Relaxed surfaces of CsTiW3N16Si8 (P-6m2)

Miller indices refer to the conventional cell with roughly a = 5.8 Å, c = 12.5 Å. A slab's termination, or an adsorbate's site, needn't be the most stable one. Unless it was free, the lattice is the bulk crystal's, which may come from another functional.

A (0001) slab (2 Cs, 32 N, 16 Si, 2 Ti and 6 W atoms), relaxed in r2SCAN:
58
Lattice="5.805 0 0 0 10.0546 0 0 0 29.1745" pbc="T T F"
Cs 0 10.043 8.497
N 1.444 0.831 11.092
N 4.361 0.831 11.092
N 0 3.342 11.079
N 2.903 3.346 11.086
N 1.451 5.869 11.093
N 4.354 5.869 11.093
N 0 8.394 11.099
N 2.903 8.39 11.093
Si 2.903 1.684 11.626
Si 1.451 4.19 11.628
Si 4.354 4.19 11.628
Si 0 6.696 11.621
Si 2.903 6.699 11.641
Si 0 1.69 11.677
Si 1.459 9.213 11.689
Si 4.346 9.213 11.689
N 2.903 1.665 13.338
N 1.445 4.183 13.336
N 4.36 4.183 13.336
N 0 6.714 13.337
N 2.903 6.719 13.348
N 0 1.671 13.366
N 1.454 9.219 13.377
N 4.351 9.219 13.377
Ti 0 0 14.613
W 1.446 2.517 14.582
W 4.359 2.517 14.582
W 0 5.022 14.568
Ti 2.903 5.028 14.562
W 1.456 7.544 14.592
W 4.349 7.544 14.592
W 2.903 10.049 14.606
N 0 1.692 15.827
N 2.903 1.687 15.838
N 1.448 4.191 15.798
N 4.357 4.191 15.798
N 0 6.692 15.837
N 2.903 6.698 15.809
N 1.458 9.21 15.838
N 4.347 9.21 15.838
Si 0 1.671 17.533
Si 1.443 4.186 17.485
Si 4.362 4.186 17.485
Si 0 6.711 17.548
Si 2.903 6.718 17.497
Si 1.451 9.217 17.546
Si 4.354 9.217 17.546
Si 2.903 1.669 17.553
N 1.452 0.842 18.082
N 4.353 0.842 18.082
N 0 3.363 18.081
N 2.903 3.366 18.076
N 1.459 5.858 18.083
N 4.346 5.858 18.083
N 0 8.373 18.089
N 2.903 8.369 18.095
Cs 2.903 5.015 20.677

A (0001) slab with O added as an adsorbate (4 Cs, 64 N, 1 O, 32 Si, 4 Ti and 12 W atoms), relaxed in r2SCAN with the first 66 atoms held:
117
Lattice="5.805 10.0546 0 -5.805 10.0546 0 0 0 29.1745" pbc="T T F"
Cs 0 10.043 7.247
Cs 0 20.097 7.247
N 0 3.342 9.829
N -1.451 5.869 9.843
N 1.451 5.869 9.843
N -2.903 8.39 9.843
N 0 8.394 9.849
N 2.903 8.39 9.843
N -4.361 10.885 9.842
N -1.444 10.885 9.842
N 1.444 10.885 9.842
N 4.361 10.885 9.842
N -2.903 13.401 9.836
N 0 13.396 9.829
N 2.903 13.401 9.836
N -1.451 15.924 9.843
N 1.451 15.924 9.843
N 0 18.448 9.849
Si 0 1.69 10.427
Si -1.451 4.19 10.378
Si 1.451 4.19 10.378
Si -2.903 6.699 10.391
Si 0 6.696 10.371
Si 2.903 6.699 10.391
Si -4.346 9.213 10.439
Si -1.459 9.213 10.439
Si 1.459 9.213 10.439
Si 4.346 9.213 10.439
Si -2.903 11.738 10.376
Si 0 11.745 10.427
Si 2.903 11.738 10.376
Si -1.451 14.245 10.378
Si 1.451 14.245 10.378
Si 0 16.751 10.371
N 0 1.671 12.116
N -1.445 4.183 12.086
N 1.445 4.183 12.086
N -2.903 6.719 12.098
N 0 6.714 12.087
N 2.903 6.719 12.098
N -4.351 9.219 12.127
N -1.454 9.219 12.127
N 1.454 9.219 12.127
N 4.351 9.219 12.127
N -2.903 11.72 12.088
N 0 11.725 12.116
N 2.903 11.72 12.088
N -1.445 14.237 12.086
N 1.445 14.237 12.086
N 0 16.769 12.087
W -1.446 2.517 13.332
W 1.446 2.517 13.332
Ti -2.903 5.028 13.312
W 0 5.022 13.318
Ti 2.903 5.028 13.312
W -4.349 7.544 13.342
W -1.456 7.544 13.342
W 1.456 7.544 13.342
W 4.349 7.544 13.342
W -1.446 12.571 13.332
W 1.446 12.571 13.332
W 0 15.076 13.318
Ti 0 0 13.363
W -2.903 10.049 13.356
W 2.903 10.049 13.356
Ti 0 10.055 13.363
N -1.448 4.198 14.545
N 1.448 4.198 14.545
N -2.898 6.698 14.55
N 0 6.696 14.46
N 2.898 6.698 14.55
N -1.445 14.244 14.545
N 1.445 14.244 14.545
N 0 1.695 14.569
N -4.343 9.207 14.581
N -1.449 9.204 14.585
N 1.449 9.204 14.585
N 4.343 9.207 14.581
N -2.905 11.738 14.578
N 0 11.748 14.565
N 2.905 11.738 14.578
N 0 16.752 14.576
Si 0 1.683 16.29
Si -1.436 4.22 16.259
Si 1.436 4.22 16.259
Si -2.871 6.708 16.256
Si 2.871 6.708 16.256
Si -4.349 9.215 16.302
Si -1.428 9.187 16.313
Si 1.428 9.187 16.313
Si 4.349 9.215 16.302
Si -2.9 11.73 16.31
Si 0 11.724 16.289
Si 2.9 11.73 16.31
Si -1.453 14.245 16.261
Si 1.453 14.245 16.261
Si 0 16.759 16.304
N 0 3.369 16.811
N -2.899 8.366 16.832
N 2.899 8.366 16.832
N -4.354 10.896 16.813
N -1.452 10.889 16.803
N 1.452 10.889 16.803
N 4.354 10.896 16.813
N -2.909 13.42 16.802
N 0 13.414 16.804
N 2.909 13.42 16.802
N -1.462 15.922 16.806
N 1.462 15.922 16.806
N 0 18.43 16.821
N -1.478 5.857 16.862
N 1.478 5.857 16.862
N 0 8.384 16.903
Si 0 6.693 17.457
O 0 6.538 19.04
Cs -2.543 5.56 19.68
Cs 2.543 5.56 19.68

A (0001) slab (4 Cs, 64 N, 32 Si, 4 Ti and 12 W atoms), relaxed in r2SCAN with the first 66 atoms held:
116
Lattice="5.805 10.0546 0 -5.805 10.0546 0 0 0 29.1745" pbc="T T F"
Cs 0 10.043 7.247
Cs 0 20.097 7.247
N 0 3.342 9.829
N -1.451 5.869 9.843
N 1.451 5.869 9.843
N -2.903 8.39 9.843
N 0 8.394 9.849
N 2.903 8.39 9.843
N -4.361 10.885 9.842
N -1.444 10.885 9.842
N 1.444 10.885 9.842
N 4.361 10.885 9.842
N -2.903 13.401 9.836
N 0 13.396 9.829
N 2.903 13.401 9.836
N -1.451 15.924 9.843
N 1.451 15.924 9.843
N 0 18.448 9.849
Si 0 1.69 10.427
Si -1.451 4.19 10.378
Si 1.451 4.19 10.378
Si -2.903 6.699 10.391
Si 0 6.696 10.371
Si 2.903 6.699 10.391
Si -4.346 9.213 10.439
Si -1.459 9.213 10.439
Si 1.459 9.213 10.439
Si 4.346 9.213 10.439
Si -2.903 11.738 10.376
Si 0 11.745 10.427
Si 2.903 11.738 10.376
Si -1.451 14.245 10.378
Si 1.451 14.245 10.378
Si 0 16.751 10.371
N 0 1.671 12.116
N -1.445 4.183 12.086
N 1.445 4.183 12.086
N -2.903 6.719 12.098
N 0 6.714 12.087
N 2.903 6.719 12.098
N -4.351 9.219 12.127
N -1.454 9.219 12.127
N 1.454 9.219 12.127
N 4.351 9.219 12.127
N -2.903 11.72 12.088
N 0 11.725 12.116
N 2.903 11.72 12.088
N -1.445 14.237 12.086
N 1.445 14.237 12.086
N 0 16.769 12.087
W -1.446 2.517 13.332
W 1.446 2.517 13.332
Ti -2.903 5.028 13.312
W 0 5.022 13.318
Ti 2.903 5.028 13.312
W -4.349 7.544 13.342
W -1.456 7.544 13.342
W 1.456 7.544 13.342
W 4.349 7.544 13.342
W -1.446 12.571 13.332
W 1.446 12.571 13.332
W 0 15.076 13.318
Ti 0 0 13.363
W -2.903 10.049 13.356
W 2.903 10.049 13.356
Ti 0 10.055 13.363
N -1.448 4.199 14.545
N 1.448 4.199 14.545
N 0 6.697 14.454
N -1.445 14.244 14.543
N 1.445 14.244 14.543
N 0 1.696 14.57
N -2.897 6.696 14.554
N 2.897 6.696 14.554
N -4.343 9.208 14.582
N -1.449 9.204 14.585
N 1.449 9.204 14.585
N 4.343 9.208 14.582
N -2.906 11.739 14.578
N 0 11.749 14.566
N 2.906 11.739 14.578
N 0 16.752 14.577
Si 0 1.683 16.289
Si -1.433 4.23 16.256
Si 1.433 4.23 16.256
Si -2.862 6.705 16.264
Si 2.862 6.705 16.264
Si -4.347 9.214 16.302
Si -1.422 9.183 16.316
Si 1.422 9.183 16.316
Si 4.347 9.214 16.302
Si -2.9 11.728 16.307
Si 0 11.721 16.288
Si 2.9 11.728 16.307
Si -1.451 14.245 16.252
Si 1.451 14.245 16.252
Si 0 16.76 16.303
N 0 3.371 16.817
N -2.898 8.366 16.832
N 2.898 8.366 16.832
N -4.354 10.897 16.815
N -1.454 10.891 16.806
N 1.454 10.891 16.806
N 4.354 10.897 16.815
N -2.908 13.419 16.806
N 0 13.414 16.808
N 2.908 13.419 16.806
N -1.46 15.918 16.811
N 1.46 15.918 16.811
N 0 18.43 16.822
N -1.485 5.848 16.891
N 1.485 5.848 16.891
N 0 8.389 16.912
Si 0 6.704 17.637
Cs -2.725 5.129 19.539
Cs 2.725 5.129 19.539
